Relaxed point defects in CNbV (P3m1)

Each is one defect in a periodic cell, named by the atoms that it adds and removes. Nearby atoms may have rearranged, and its site needn't be the most stable one. Unless it was free, the lattice is the bulk crystal's, which may come from another functional.

One C vacancy (C15Nb16V16), relaxed in r2SCAN:
47
Lattice="7.5427 2.6129 -4.7556 -1.5085 7.8386 -4.7556 -1.5085 7.8386 4.7556" pbc="T T T"
Nb 4.528 9.58 -8.184
V 4.505 6.111 -5.829
V 3.038 8.719 -5.832
V 6.039 8.712 -5.826
V 4.53 11.32 -5.823
C 6.034 5.222 -4.775
C 1.506 7.842 -4.77
C 4.531 7.845 -4.76
C 3.029 10.453 -4.758
C 4.53 13.053 -4.758
Nb 4.532 4.351 -3.451
Nb 1.502 9.576 -3.451
Nb -0.001 12.188 -3.451
Nb 1.513 14.809 -3.451
Nb 4.526 14.814 -3.451
Nb 1.502 4.354 -3.445
Nb -0.005 6.971 -3.431
Nb 3.014 6.973 -3.445
Nb 6.032 6.959 -3.439
Nb -1.507 9.578 -3.428
Nb 4.536 9.58 -3.437
Nb 3.02 12.192 -3.423
V 1.605 0.925 -1.139
V -0.001 3.461 -1.069
V 3.033 3.497 -1.07
V 1.5 6.102 -1.085
V 4.522 6.077 -1.07
V 6.036 8.599 -1.139
V 0 8.705 -1.071
V 3.037 8.722 -1.069
V -1.506 11.299 -1.076
V 1.486 11.333 -1.073
V 4.438 11.373 -1.138
V -0.026 13.951 -1.067
C 1.508 2.608 -0.014
C 0 5.225 -0.011
C 3.016 5.227 -0.006
C -1.505 7.836 -0.003
C 1.509 7.839 -0.011
C 4.53 7.842 -0.014
C -0.003 10.444 -0.005
C 3.02 10.453 -0.019
C -1.512 13.065 -0.014
C 1.498 13.071 -0.005
Nb 0.001 6.967 1.312
Nb -1.503 9.572 1.319
Nb 1.515 9.587 1.317
